Relaxed structures from a DFT study of an O vacancy near the interface of amorphous HfO2 on amorphous Al2O3

They can include metastable forms and reference structures, such as a clean host or a free molecule. Learned potentials proposed many of the starting structures, and made any amorphous part.

A periodic cell (Al52Hf40O157, charge +2), relaxed in r2SCAN:
249
Lattice="11 0 0 0 11 0 0 0 23.3476" pbc="T T T"
Al 3.356 7.172 0.024
O 0.781 4.535 0.065
Al 7.952 5.819 0.2
Hf 0.133 6.571 0.216
Hf 1.219 9.505 0.367
O 2.43 0.186 0.536
O 9.703 3.067 0.496
O 3.834 5.433 0.453
Hf 4.665 2.545 0.565
O 7.186 7.298 0.789
Hf 4.554 10.147 0.808
Hf 8.227 1.792 0.859
O 1.816 7.574 1.133
O 10.15 8.325 1.132
Hf 8.125 9.021 1.122
O 4.485 7.878 1.273
O 8.751 0.016 1.559
O 6.372 10.056 1.605
O 1.048 1.982 1.683
O 7.619 4.973 1.705
Hf 5.416 5.95 1.882
O 4.419 1.271 1.968
O 5.165 3.878 2.034
O 10.369 5.799 2.01
Hf 0.107 3.828 2.13
O 1.064 9.729 2.417
O 3.594 10.01 2.548
O 7.085 1.795 2.603
Hf 2.386 0.725 2.773
O 1.701 4.394 3.004
Hf 2.965 8.101 3.013
Hf 10.769 8.133 3.125
O 8.342 9.02 3.16
O 3.939 6.35 3.285
Hf 7.354 10.921 3.414
O 9.588 3.509 3.534
Hf 8.415 5.241 3.522
O 6.574 6.457 3.541
Hf 5.318 2.685 3.732
O 1.335 7.082 3.693
O 3.506 1.836 4.134
O 9.429 6.958 4.197
O 1.266 0.84 4.432
O 7.09 3.935 4.406
O 8.967 0.511 4.489
O 4.486 4.28 4.615
Hf 2.565 5.252 4.573
Hf 7.429 7.96 4.746
O 6.299 9.745 4.697
O 3.209 8.647 4.883
O 10.806 9.074 4.911
O 6.475 1.502 5.105
Hf 8.439 2.462 5.062
Hf 10.787 0.025 5.464
O 1.901 3.561 5.547
Hf 5.666 5.59 5.667
O 7.729 6.037 5.724
O 5.754 7.616 5.91
Hf 4.6 9.298 6.047
O 4.16 0.279 6.082
Hf 2.611 1.654 6.09
O 10.003 5.066 6.102
O 1.266 6.064 6.063
Hf 10.468 7.191 6.128
O 10.274 2.038 6.151
O 8.579 8.614 6.208
O 3.76 5.948 6.429
O 1.403 0.004 6.822
O 8.074 3.135 6.9
O 4.338 2.813 6.984
Hf 0.616 4.141 6.993
Hf 5.637 1.226 7.194
O 0.868 8.2 7.333
O 9.893 10.584 7.389
O 7.721 0.792 7.492
O 6.24 5.01 7.52
Hf 8.385 5.072 7.486
Hf 7.901 9.812 7.599
Hf 2.504 6.95 7.686
O 5.859 10.111 7.693
O 1.569 2.43 7.8
O 3.638 8.706 7.843
O 9.518 6.905 7.867
Hf 9.425 1.764 8.063
O 10.036 3.786 8.391
O 1.443 5.335 8.421
Hf 0.631 9.932 8.374
Hf 4.856 4.016 8.64
O 3.832 0.776 8.656
O 5.98 2.329 8.925
O 4.067 5.885 9.296
O 10.965 0.796 9.352
O 8.361 9.226 9.393
Hf 4.229 9.919 9.439
O 8.337 5.436 9.536
Hf 2.167 1.662 9.592
O 3.139 3.516 9.657
O 2.098 10.323 9.769
Hf 9.401 7.303 9.875
O 10.959 8.657 9.912
O 8.829 2.142 9.966
O 2.212 7.299 9.963
O 5.734 8.43 10.019
Hf 2.127 5.209 10.309
O 5.803 10.91 10.438
O 0.756 3.705 10.504
Hf 9.548 4.006 10.491
O 5.567 3.966 10.756
Hf 5.561 1.857 10.866
Hf 4.472 7.12 10.877
O 10.519 5.999 10.978
Hf 7.198 9.556 11.075
O 3.662 1.509 11.205
Hf 10.124 0.797 11.274
O 3.599 8.938 11.3
Hf 1.471 8.873 11.364
O 8.343 7.813 11.5
O 1.233 1.379 11.56
O 8.179 0.243 11.752
O 8.2 4.38 12.014
Al 6.482 4.749 11.986
O 6.095 6.484 12.04
O 10.115 2.648 12.102
O 3.18 5.922 12.054
O 10.905 10.075 12.098
Al 0.828 3.093 12.171
Al 2.695 1.141 12.674
O 6.419 2.034 12.694
Al 10.704 6.219 12.747
O 1.065 7.41 12.82
O 0.607 4.705 13.013
Al 7.46 7.288 12.997
O 6.848 9.049 13.026
O 2.059 10.399 13.201
Al 8.047 1.271 13.323
O 2.192 2.838 13.331
O 4.229 0.545 13.517
O 9.03 6.244 13.548
O 9.742 0.683 13.673
Al 2.656 6.598 13.653
O 6.496 4.542 13.781
Al 8.297 4.488 13.917
Al 0.251 10.613 13.867
Al 5.558 1.458 14.147
O 3.441 8.13 14.175
Al 3.531 9.969 14.202
O 8.538 2.763 14.302
O 6.951 0.412 14.547
Al 1.416 4.033 14.569
O 4.241 5.827 14.644
Al 6.795 9.633 14.698
O 6.727 7.298 14.798
O 0.79 1.164 14.869
Al 10.139 2.047 14.879
Al 5.301 4.498 15.018
O 1.702 5.804 15.013
Al 4.881 7.484 15.168
O 5.094 9.488 15.244
O 10.773 9.58 15.194
O 10.746 3.76 15.267
O 5.107 2.679 15.387
O 3.102 10.93 15.683
O 8.291 5.189 15.821
O 8.141 9.162 15.766
O 2.295 3.214 15.927
Al 2.125 1.372 15.979
Al 8.143 7.26 16.003
O 9.607 1.194 16.335
O 9.92 7.022 16.25
Al 10.027 4.961 16.418
Al 10.914 8.476 16.51
Al 9.141 10.458 16.514
O 5.823 4.8 16.715
Al 1.726 6.168 16.717
O 4.732 7.228 16.945
Al 4.3 10.352 16.878
O 1.498 7.863 17.137
Al 5.365 2.447 17.204
Al 7.523 4.467 17.324
O 7.061 2.739 17.455
O 0.381 5.337 17.496
Al 8.577 1.842 17.584
O 2.923 5.288 17.618
O 7.928 0.139 17.709
O 5.131 0.788 17.713
O 2.553 1.591 17.688
Al 2.562 3.418 17.674
O 9.305 3.796 17.653
Al 4.636 5.623 17.74
O 7.473 7.163 17.709
O 5.549 9.467 17.706
O 10.309 9.748 17.681
O 2.942 10.041 18.058
O 4.327 3.461 18.344
Al 5.901 7.883 18.252
Al 2.167 8.618 18.617
Al 6.512 10.654 18.604
Al 2.916 0.483 19.131
O 1.434 3.517 19.075
O 7.765 4.965 19.103
O 9.142 1.965 19.247
Al 0.503 5.008 19.222
O 5.309 6.324 19.237
Al 10.813 10.44 19.247
Al 8.139 6.694 19.333
O 1.083 0.631 19.588
Al 8.993 3.727 19.558
O 9.724 7.156 19.647
O 6.878 9.093 19.57
O 0.815 9.054 19.661
O 3.232 7.944 19.839
O 1.242 6.42 19.906
Al 4.04 3.424 20.129
O 6.649 0.706 20.214
O 3.144 1.934 20.316
Al 1.332 2.224 20.289
O 10.396 4.373 20.436
O 4.003 10.506 20.361
O 9.538 10.726 20.422
Al 0.094 7.69 20.486
Al 8.357 1.227 20.643
Al 2.826 6.41 20.739
O 5.558 3.965 20.768
O 7.234 6.994 20.863
O 3.071 4.64 20.973
Al 5.774 5.947 21.013
O 8.342 3.13 21.189
Al 7.176 8.706 21.248
Al 4.049 8.847 21.161
Al 5.369 0.118 21.286
O 4.423 6.988 21.696
O 0.551 2.433 21.858
Al 6.851 3.647 21.879
O 5.662 9.415 21.94
O 0.167 8.189 22.184
Al 9.607 10.52 22.165
Al 10.326 3.863 22.293
O 8.46 0.858 22.387
O 2.016 6.381 22.355
O 8.426 9.207 22.402
O 6.634 5.246 22.528
O 9.501 5.578 22.715
O 3.113 8.985 22.723
O 4.911 0.748 22.818
Al 2.537 4.616 22.817
O 0.106 10.99 22.928
O 2.852 2.861 23.129
O 6.6 2.635 23.248
Al 1.352 1.566 23.304

A periodic cell (Al52Hf40O157, charge +1, net moment 1 μB), relaxed in r2SCAN:
249
Lattice="11 0 0 0 11 0 0 0 23.3476" pbc="T T T"
Al 3.355 7.036 0
O 0.767 4.461 0.102
Al 7.986 5.741 0.22
Hf 0.133 6.524 0.246
O 3.8 5.268 0.411
Hf 1.246 9.473 0.365
O 2.396 0.19 0.457
O 9.556 3.112 0.498
Hf 4.418 2.366 0.644
O 7.253 7.222 0.821
Hf 4.595 10.084 0.762
Hf 8.117 1.821 0.854
O 1.799 7.502 1.137
O 10.124 8.213 1.118
Hf 8.149 8.943 1.074
O 4.512 7.679 1.254
O 8.668 0.004 1.489
O 0.868 1.907 1.582
O 6.382 9.871 1.603
O 7.551 4.879 1.708
Hf 5.424 5.811 1.855
O 4.646 0.939 1.978
O 5.103 3.745 2.038
O 10.238 5.654 1.988
Hf 0.09 3.72 2.149
O 0.907 9.76 2.344
O 3.439 9.865 2.366
Hf 2.474 0.781 2.654
O 7.175 1.798 2.709
O 1.66 4.347 3.034
Hf 2.983 7.984 2.975
Hf 10.756 8.221 3.127
O 8.441 9.009 3.141
O 3.946 6.238 3.284
Hf 7.399 10.864 3.344
Hf 8.464 5.223 3.469
O 6.591 6.417 3.53
O 9.585 3.465 3.572
O 1.301 7.096 3.681
Hf 5.372 2.655 3.756
O 3.593 1.78 4.118
O 9.458 6.944 4.187
O 1.296 0.908 4.378
O 7.106 3.933 4.42
O 8.972 0.479 4.493
O 4.515 4.234 4.643
Hf 2.594 5.193 4.568
Hf 7.477 7.929 4.715
O 6.338 9.72 4.653
O 3.291 8.611 4.825
O 10.834 9.096 4.939
Hf 8.432 2.434 5.053
O 6.482 1.513 5.199
Hf 10.838 0.069 5.404
O 1.941 3.53 5.555
Hf 5.721 5.567 5.634
O 7.781 6.022 5.717
O 5.805 7.595 5.899
Hf 2.64 1.619 6.031
Hf 4.655 9.278 6.006
O 4.186 0.252 6.112
O 10.305 2.035 6.145
O 10.068 5.072 6.117
O 1.328 6.05 6.054
Hf 10.52 7.181 6.101
O 8.603 8.602 6.19
O 3.816 5.916 6.438
O 1.444 10.998 6.777
O 8.137 3.139 6.906
O 4.363 2.802 6.996
Hf 0.664 4.125 6.998
Hf 5.671 1.221 7.198
O 0.922 8.191 7.319
O 9.936 10.594 7.376
O 7.757 0.797 7.527
O 6.29 5.005 7.507
Hf 8.434 5.074 7.471
Hf 7.952 9.815 7.576
Hf 2.561 6.937 7.662
O 5.907 10.097 7.681
O 1.615 2.403 7.804
O 3.686 8.697 7.822
O 9.572 6.919 7.857
Hf 9.465 1.766 8.053
Hf 0.672 9.933 8.325
O 10.094 3.788 8.401
O 1.494 5.328 8.415
Hf 4.893 4.02 8.602
O 3.897 0.783 8.698
O 6.025 2.353 8.923
O 4.109 5.893 9.287
O 0.016 0.797 9.351
O 8.392 9.229 9.379
Hf 4.28 9.912 9.414
O 8.384 5.449 9.53
Hf 2.223 1.656 9.591
O 3.186 3.515 9.662
O 2.137 10.321 9.742
Hf 9.432 7.316 9.859
O 10.992 8.679 9.899
O 8.883 2.153 9.969
O 2.243 7.301 9.956
O 5.778 8.443 10.021
Hf 2.184 5.214 10.295
O 5.846 10.927 10.439
O 0.793 3.749 10.541
Hf 9.594 4.02 10.489
O 5.61 3.985 10.76
Hf 5.593 1.882 10.858
Hf 4.514 7.13 10.861
O 10.548 6.033 10.987
Hf 7.244 9.588 11.065
O 3.706 1.532 11.244
Hf 10.192 0.811 11.258
Hf 1.505 8.876 11.326
O 3.627 8.945 11.281
O 8.376 7.846 11.495
O 1.283 1.408 11.576
O 8.253 0.249 11.761
O 8.257 4.415 12.02
Al 6.536 4.768 11.977
O 3.218 5.944 12.049
O 6.134 6.501 12.023
O 10.152 2.652 12.103
O 10.972 10.101 12.121
Al 0.859 3.122 12.2
Al 2.744 1.179 12.713
O 6.474 2.048 12.684
Al 10.738 6.249 12.748
O 1.11 7.438 12.824
Al 7.483 7.32 12.974
O 6.858 9.085 13.026
O 0.597 4.721 13.065
Al 8.112 1.307 13.307
O 2.1 10.47 13.287
O 2.213 2.87 13.371
O 4.291 0.576 13.566
O 9.059 6.3 13.556
Al 2.717 6.641 13.64
O 9.791 0.72 13.716
O 6.546 4.578 13.772
Al 8.34 4.521 13.93
Al 0.302 10.678 13.888
Al 5.628 1.501 14.165
O 3.505 8.188 14.178
O 8.585 2.796 14.295
Al 3.573 10.033 14.281
O 7.022 0.449 14.546
Al 1.442 4.077 14.619
O 4.304 5.864 14.614
Al 6.809 9.686 14.695
O 6.753 7.314 14.763
O 0.816 1.216 14.949
Al 10.173 2.108 14.911
Al 5.362 4.541 15.018
O 1.791 5.856 15.005
Al 4.923 7.511 15.157
O 10.725 9.684 15.242
O 10.764 3.811 15.339
O 5.22 2.738 15.393
O 5.15 9.52 15.368
O 3.141 0.007 15.745
O 8.345 5.189 15.798
O 8.129 9.195 15.787
Al 8.176 7.292 15.921
O 2.327 3.264 15.98
Al 2.152 1.436 16.069
O 9.941 7.101 16.186
O 9.632 1.272 16.381
Al 10.082 5.131 16.399
Al 9.25 10.477 16.425
Al 10.961 8.515 16.516
O 5.85 4.791 16.741
Al 1.857 6.271 16.705
O 4.759 7.206 16.909
Al 4.296 10.46 16.993
O 1.565 7.969 17.11
Al 5.509 2.573 17.224
Al 7.562 4.792 17.431
O 0.481 5.501 17.375
O 5.358 0.836 17.529
O 7.253 2.916 17.612
O 7.461 6.979 17.582
O 8.012 0.114 17.732
Al 8.585 1.772 17.656
O 2.938 5.344 17.688
O 10.314 9.751 17.684
O 2.537 1.671 17.798
Al 2.463 3.503 17.751
Al 4.65 5.589 17.796
O 9.431 4.354 17.962
O 5.351 9.468 18.034
O 2.851 10.175 18.102
Al 5.9 7.835 18.18
O 4.341 3.535 18.336
Al 6.594 10.587 18.579
Al 2.155 8.702 18.657
O 1.106 3.534 18.954
Al 0.074 5.1 19.065
O 5.336 6.419 19.224
Al 2.712 0.565 19.276
O 9.359 2.052 19.271
O 7.563 5.12 19.27
Al 10.749 10.418 19.275
Al 8.044 6.898 19.392
O 7.256 8.839 19.358
O 0.887 0.762 19.607
Al 8.723 3.841 19.635
O 9.754 6.885 19.562
O 0.729 9.02 19.675
O 3.11 7.82 19.817
O 1.102 6.266 19.927
Al 0.218 2.401 20.024
Al 4.072 3.377 20.124
O 6.568 0.496 20.156
O 3.896 1.669 20.243
O 9.424 10.736 20.387
O 10.254 4.163 20.509
Al 0.057 7.591 20.48
O 3.489 10.363 20.515
Al 8.202 1.202 20.621
Al 2.706 6.263 20.681
O 5.443 4.133 20.815
O 7.87 2.968 20.933
O 2.929 4.487 20.882
Al 5.793 5.972 21.029
O 7.221 7.063 21.004
Al 4.906 0.305 21.067
Al 3.914 8.745 21.161
Al 7.112 8.803 21.163
O 5.534 9.423 21.624
O 4.346 6.888 21.668
O 0.304 2.361 21.83
Al 6.634 3.607 21.952
O 0.133 8.078 22.17
Al 9.536 10.573 22.156
O 1.983 6.275 22.345
O 8.455 0.943 22.355
Al 10.355 3.863 22.4
O 8.342 9.272 22.37
O 6.647 5.22 22.57
Al 2.492 4.499 22.742
O 9.513 5.543 22.683
O 4.852 0.664 22.776
O 3.116 8.867 22.79
O 0.092 10.891 22.846
O 2.721 2.731 22.966
Al 1.248 1.501 23.198
O 6.446 2.581 23.313

A periodic cell (Al52Hf40O157), relaxed in r2SCAN:
249
Lattice="11 0 0 0 11 0 0 0 23.3476" pbc="T T T"
Al 7.795 5.727 -0.002
Al 3.291 7.07 0.011
O 0.716 4.482 0.169
Hf 0.035 6.535 0.239
Hf 1.164 9.446 0.329
O 2.365 0.123 0.45
Hf 4.643 2.529 0.432
O 3.733 5.342 0.507
O 9.662 3.066 0.562
O 7.121 7.231 0.666
Hf 4.524 10.11 0.673
Hf 8.172 1.823 0.859
Hf 8.045 8.937 1.077
O 1.705 7.527 1.186
O 10.056 8.224 1.15
O 4.433 7.733 1.271
O 8.637 10.975 1.496
O 7.518 4.952 1.587
O 6.296 9.941 1.603
O 0.982 1.897 1.662
O 4.361 1.194 1.879
Hf 5.38 5.883 1.863
O 5.103 3.821 2.013
O 10.233 5.66 2.04
Hf 0.093 3.735 2.174
O 0.955 9.765 2.373
O 3.508 9.918 2.415
Hf 2.38 0.667 2.686
O 7.065 1.764 2.654
O 1.683 4.379 3.019
Hf 2.956 8.035 2.976
Hf 10.751 8.185 3.123
O 8.353 8.996 3.136
Hf 8.433 5.243 3.344
O 3.951 6.311 3.347
Hf 7.365 10.866 3.342
O 9.549 3.464 3.539
O 6.608 6.447 3.489
Hf 5.28 2.643 3.677
O 1.295 7.097 3.721
O 3.496 1.776 4.096
O 9.42 6.947 4.184
O 1.257 0.831 4.394
O 7.091 3.966 4.353
O 8.928 0.517 4.486
O 4.479 4.222 4.626
Hf 2.572 5.222 4.58
Hf 7.442 7.933 4.73
O 6.314 9.75 4.684
O 3.223 8.689 4.826
O 10.779 9.101 4.918
Hf 8.373 2.48 5.049
O 6.422 1.575 5.182
Hf 10.766 0.062 5.434
O 1.892 3.535 5.542
Hf 5.685 5.559 5.63
O 7.725 6.06 5.761
O 5.725 7.592 5.837
Hf 2.597 1.629 6.043
Hf 4.617 9.298 6
O 4.153 0.279 6.102
O 10.271 2.05 6.149
O 10.028 5.083 6.128
O 1.287 6.056 6.062
Hf 10.485 7.182 6.101
O 8.568 8.624 6.202
O 3.776 5.916 6.433
O 1.403 0.012 6.791
O 8.097 3.165 6.906
O 4.321 2.823 7.01
Hf 0.628 4.129 6.998
Hf 5.635 1.249 7.187
O 0.888 8.209 7.312
O 9.903 10.609 7.388
O 7.724 0.818 7.513
O 6.247 5.012 7.51
Hf 8.398 5.098 7.482
Hf 7.918 9.834 7.587
Hf 2.519 6.951 7.667
O 5.875 10.112 7.675
O 1.595 2.416 7.811
O 3.668 8.7 7.815
O 9.55 6.932 7.862
Hf 9.432 1.787 8.063
Hf 0.649 9.945 8.347
O 10.067 3.794 8.408
O 1.486 5.316 8.402
Hf 4.862 4.032 8.621
O 3.885 0.787 8.689
O 6.005 2.372 8.922
O 4.102 5.912 9.288
O 10.998 0.812 9.355
O 8.389 9.241 9.377
Hf 4.285 9.912 9.404
O 8.371 5.463 9.54
Hf 2.221 1.662 9.597
O 3.162 3.527 9.678
O 2.126 10.335 9.738
O 2.176 7.307 9.911
Hf 9.427 7.325 9.869
O 10.973 8.7 9.912
O 8.862 2.167 9.983
O 5.799 8.442 10.007
Hf 2.155 5.238 10.296
O 5.854 10.935 10.43
Hf 9.577 4.032 10.511
O 0.764 3.785 10.567
O 5.61 3.995 10.792
Hf 5.606 1.893 10.859
Hf 4.557 7.115 10.865
O 10.538 6.046 11.002
Hf 7.252 9.601 11.07
O 3.718 1.532 11.235
O 3.635 8.929 11.213
Hf 10.208 0.822 11.276
Hf 1.516 8.874 11.33
O 8.379 7.855 11.499
O 1.291 1.444 11.574
O 8.27 0.254 11.769
O 3.203 5.952 11.995
O 6.151 6.486 12.033
O 10.157 2.665 12.121
O 8.265 4.428 12.051
Al 6.53 4.738 12.058
O 10.989 10.109 12.117
Al 0.864 3.163 12.234
Al 2.751 1.212 12.714
O 6.513 2.087 12.665
Al 10.746 6.263 12.765
O 1.114 7.441 12.823
Al 7.496 7.316 12.982
O 6.852 9.084 13.006
O 0.633 4.761 13.111
O 2.133 10.475 13.23
Al 8.15 1.325 13.32
O 2.238 2.9 13.37
O 4.294 0.625 13.578
O 9.078 6.324 13.573
Al 2.734 6.606 13.614
O 9.819 0.71 13.726
O 6.603 4.595 13.856
Al 0.339 10.664 13.891
Al 8.387 4.535 13.985
O 3.539 8.196 13.976
Al 5.657 1.537 14.137
Al 3.599 10.03 14.233
O 8.638 2.8 14.312
O 4.386 5.846 14.449
O 7.031 0.466 14.514
Al 1.52 4.093 14.695
Al 6.835 9.703 14.67
O 6.765 7.321 14.756
O 0.864 1.203 14.902
Al 10.227 2.113 14.927
Al 4.882 7.514 14.995
Al 5.401 4.597 15.126
O 1.963 5.843 15.074
O 10.826 9.641 15.247
O 5.168 9.487 15.281
O 5.324 2.757 15.38
O 10.825 3.813 15.362
O 8.209 9.226 15.686
O 3.139 10.905 15.738
O 8.442 5.192 15.835
Al 8.201 7.348 15.924
O 2.403 3.208 16.006
Al 2.183 1.377 16.052
O 9.967 7.094 16.247
O 9.704 1.246 16.386
Al 10.241 5.195 16.446
Al 9.324 10.451 16.418
Al 0.053 8.465 16.542
O 4.222 7.29 16.644
O 5.872 4.979 16.84
Al 2.326 6.275 16.816
Al 4.315 10.31 16.975
Al 5.612 2.328 17.136
O 1.604 7.911 17.186
O 0.752 5.475 17.327
O 5.446 0.63 17.429
Al 7.592 4.748 17.355
O 7.331 2.89 17.486
O 7.325 7.221 17.488
O 8.059 0.072 17.726
Al 8.641 1.724 17.661
O 10.371 9.728 17.678
O 2.469 1.539 17.773
Al 2.624 3.357 17.813
Al 5.547 7.585 17.774
O 9.64 4.399 18.021
O 3.129 5.197 18.01
O 5.425 9.292 17.967
O 4.456 3.193 18.088
O 2.905 10.098 18.132
Al 4.859 4.923 18.431
Al 6.669 10.407 18.593
Al 2.134 8.671 18.7
O 1.2 3.423 19.009
Al 0.246 4.948 18.962
O 7.619 5.226 19.096
O 5.319 6.558 19.139
Al 2.675 0.515 19.254
O 9.366 2.071 19.271
Al 7.899 7.154 19.293
Al 10.72 10.382 19.294
O 7.4 9.019 19.527
O 0.872 0.706 19.648
Al 8.74 3.936 19.626
O 9.589 7.169 19.558
O 0.729 9.02 19.731
O 3.021 7.775 19.89
O 0.963 6.21 19.991
O 6.514 0.491 20.122
Al 0.228 2.352 20.064
O 3.715 1.677 20.232
O 5.254 4.418 20.198
O 9.42 10.789 20.402
Al 10.953 7.601 20.468
O 3.581 10.335 20.501
Al 8.146 1.244 20.567
O 10.259 4.099 20.559
O 7.675 3.002 20.736
Al 2.589 6.222 20.732
Al 4.042 3.249 20.893
Al 5.715 6.075 20.923
Al 4.881 0.428 21.017
O 7.164 7.095 20.996
O 2.799 4.463 21.11
Al 3.916 8.716 21.172
Al 7.085 8.829 21.25
Al 6.328 3.493 21.739
O 4.272 6.872 21.691
O 5.503 9.338 21.831
O 0.365 2.347 21.88
O 0.057 8.092 22.187
Al 9.497 10.636 22.157
O 8.462 1.047 22.317
O 6.475 5.133 22.344
Al 10.363 3.835 22.415
O 1.896 6.314 22.418
O 8.322 9.34 22.431
O 9.441 5.503 22.698
O 4.901 0.68 22.761
O 3.033 8.867 22.784
Al 2.425 4.536 22.9
O 0.028 10.925 22.918
Al 1.271 1.493 23.242
O 2.712 2.759 23.154
O 6.643 2.694 23.326

A periodic cell (Al52Hf40O157, charge +2), relaxed in HSE06:
249
Lattice="11 0 0 0 11 0 0 0 23.3476" pbc="T T T"
Al 3.352 7.036 -0.002
O 0.78 4.444 0.113
Al 7.947 5.758 0.186
Hf 0.123 6.494 0.247
Hf 1.192 9.425 0.323
O 3.805 5.278 0.419
O 2.366 0.108 0.452
Hf 4.573 2.434 0.535
O 9.618 3.035 0.524
Hf 4.512 10.104 0.747
Hf 8.134 1.772 0.828
O 7.231 7.234 0.817
O 1.785 7.504 1.129
O 10.133 8.239 1.116
Hf 8.105 8.966 1.069
O 4.488 7.693 1.263
O 8.687 10.998 1.506
O 1.018 1.907 1.614
O 6.337 9.954 1.554
O 7.56 4.897 1.691
O 4.334 1.111 1.888
Hf 5.417 5.823 1.855
O 5.098 3.749 2.031
O 10.274 5.647 1.995
Hf 0.094 3.73 2.165
O 0.962 9.77 2.353
O 3.496 9.886 2.44
O 7.005 1.722 2.582
Hf 2.327 0.631 2.703
O 1.654 4.351 3.048
Hf 2.982 7.977 2.978
Hf 10.745 8.205 3.128
O 8.382 9.004 3.123
O 3.933 6.234 3.286
Hf 7.377 10.869 3.364
Hf 8.437 5.213 3.466
O 6.577 6.405 3.527
O 9.571 3.458 3.567
Hf 5.307 2.632 3.749
O 1.292 7.107 3.674
O 3.503 1.755 4.086
O 9.443 6.944 4.174
O 1.25 0.825 4.397
O 7.097 3.905 4.39
O 8.954 0.507 4.471
O 4.498 4.219 4.644
Hf 2.587 5.187 4.591
O 6.315 9.712 4.645
Hf 7.457 7.923 4.714
O 3.281 8.598 4.826
O 10.803 9.088 4.926
O 6.475 1.502 5.149
Hf 8.416 2.445 5.086
Hf 10.777 0.045 5.457
O 1.914 3.522 5.563
Hf 5.704 5.563 5.637
O 7.765 6.008 5.702
O 5.792 7.59 5.889
Hf 4.639 9.275 6.007
O 4.175 0.256 6.098
Hf 2.623 1.617 6.054
O 10.059 5.084 6.144
O 1.314 6.052 6.061
Hf 10.506 7.184 6.114
O 10.276 2.016 6.161
O 8.577 8.616 6.181
O 3.799 5.916 6.429
O 1.414 0.003 6.793
O 8.121 3.146 6.925
O 4.358 2.793 6.993
Hf 0.66 4.131 7.023
Hf 5.651 1.213 7.209
O 0.905 8.193 7.325
O 9.917 10.581 7.396
O 7.746 0.792 7.507
O 6.28 5.008 7.505
Hf 8.426 5.087 7.483
Hf 7.934 9.809 7.588
Hf 2.546 6.947 7.665
O 5.894 10.095 7.669
O 1.612 2.407 7.812
O 3.68 8.697 7.821
O 9.539 6.942 7.857
Hf 9.447 1.771 8.079
O 10.084 3.786 8.407
O 1.508 5.33 8.422
Hf 0.663 9.936 8.354
Hf 4.894 4.018 8.616
O 3.894 0.776 8.686
O 6.012 2.345 8.925
O 4.119 5.884 9.306
O 0.006 0.793 9.359
O 8.384 9.233 9.388
Hf 4.28 9.912 9.421
O 8.395 5.458 9.534
Hf 2.231 1.658 9.602
O 3.194 3.511 9.67
O 2.137 10.326 9.747
O 2.252 7.3 9.949
Hf 9.425 7.326 9.871
O 10.996 8.68 9.912
O 8.892 2.162 9.987
O 5.776 8.456 10.021
Hf 2.207 5.224 10.303
O 5.847 10.933 10.433
O 0.803 3.774 10.546
Hf 9.609 4.037 10.503
O 5.629 3.983 10.759
Hf 5.598 1.883 10.868
Hf 4.527 7.137 10.868
O 10.537 6.046 11.002
Hf 7.243 9.597 11.077
O 3.711 1.52 11.244
Hf 10.196 0.828 11.28
Hf 1.512 8.883 11.337
O 3.627 8.946 11.275
O 8.377 7.864 11.502
O 1.29 1.427 11.574
O 8.254 0.258 11.765
O 8.268 4.425 12.024
Al 6.552 4.777 11.973
O 6.149 6.509 12.014
O 10.169 2.676 12.105
O 3.233 5.967 12.061
O 10.989 10.114 12.124
Al 0.872 3.141 12.201
Al 2.747 1.198 12.719
O 6.479 2.055 12.688
Al 10.748 6.26 12.758
O 1.12 7.449 12.83
Al 7.491 7.326 12.977
O 6.861 9.094 13.032
O 0.614 4.738 13.066
Al 8.113 1.314 13.311
O 2.113 10.483 13.278
O 2.226 2.889 13.362
O 4.288 0.607 13.588
O 9.066 6.314 13.559
O 9.808 0.738 13.691
Al 2.73 6.667 13.651
O 6.56 4.609 13.767
Al 8.352 4.53 13.928
Al 0.317 10.692 13.886
Al 5.638 1.521 14.171
O 3.523 8.214 14.188
O 8.596 2.802 14.285
Al 3.574 10.055 14.28
O 7.028 0.458 14.548
Al 1.459 4.085 14.616
O 4.327 5.912 14.647
Al 6.83 9.691 14.701
O 6.775 7.34 14.762
O 0.835 1.229 14.924
Al 10.193 2.122 14.882
Al 5.38 4.583 15.013
O 1.81 5.862 15.003
Al 4.948 7.553 15.168
O 10.729 9.708 15.241
O 10.781 3.817 15.327
O 5.235 2.788 15.362
O 5.163 9.551 15.377
O 8.369 5.182 15.785
O 8.143 9.204 15.804
O 3.13 10.996 15.754
Al 8.209 7.282 15.905
O 2.339 3.267 15.978
Al 2.155 1.441 16.065
O 9.973 7.103 16.169
O 9.664 1.287 16.355
Al 10.101 5.128 16.392
Al 9.261 10.5 16.422
Al 10.966 8.532 16.506
Al 1.858 6.277 16.701
O 5.835 4.784 16.766
O 4.85 7.299 16.933
Al 4.311 10.444 16.968
O 1.568 7.977 17.107
Al 5.518 2.702 17.184
Al 7.578 4.856 17.442
O 0.498 5.49 17.378
O 5.323 0.932 17.452
Al 8.643 1.846 17.622
O 7.272 2.948 17.607
O 7.513 6.886 17.551
O 8.027 0.191 17.719
Al 2.486 3.511 17.744
O 2.982 5.385 17.665
O 10.322 9.77 17.677
O 2.516 1.663 17.795
Al 4.68 5.705 17.788
O 9.45 4.34 17.953
O 5.477 9.564 18.047
O 2.91 10.154 18.113
Al 6.042 7.909 18.205
O 4.314 3.525 18.333
Al 6.489 10.926 18.43
Al 2.166 8.696 18.654
O 1.146 3.551 18.966
Al 0.091 5.114 19.075
O 5.393 6.47 19.235
Al 2.72 0.564 19.268
O 9.403 2.05 19.254
O 7.592 5.1 19.299
Al 10.759 10.423 19.266
Al 8.072 6.857 19.448
O 7.361 8.605 19.369
O 0.902 0.756 19.616
Al 8.772 3.834 19.617
O 9.798 6.785 19.584
O 0.726 9.009 19.661
O 3.114 7.814 19.819
O 1.143 6.259 19.928
Al 0.26 2.411 20.026
O 6.57 0.552 20.107
Al 4.081 3.372 20.105
O 3.915 1.66 20.24
O 9.432 10.73 20.376
O 10.297 4.131 20.522
Al 0.084 7.57 20.468
O 3.474 10.367 20.531
Al 8.233 1.192 20.582
Al 2.729 6.254 20.696
O 5.467 4.13 20.772
O 7.94 2.961 20.921
O 2.962 4.476 20.919
Al 4.925 0.28 21.044
Al 5.794 5.976 21.029
O 7.273 6.987 21.121
Al 3.923 8.742 21.138
Al 7.135 8.736 21.143
O 5.558 9.418 21.527
O 4.343 6.886 21.67
O 0.373 2.35 21.843
Al 6.689 3.628 21.872
Al 9.526 10.557 22.136
O 0.133 8.058 22.162
O 8.443 0.922 22.331
Al 10.376 3.823 22.413
O 1.981 6.262 22.355
O 8.337 9.262 22.364
O 6.583 5.185 22.604
O 9.502 5.491 22.712
O 4.877 0.652 22.758
Al 2.505 4.495 22.757
O 3.122 8.861 22.782
O 0.063 10.888 22.859
O 2.785 2.731 23.035
Al 1.289 1.477 23.202
O 6.496 2.578 23.215
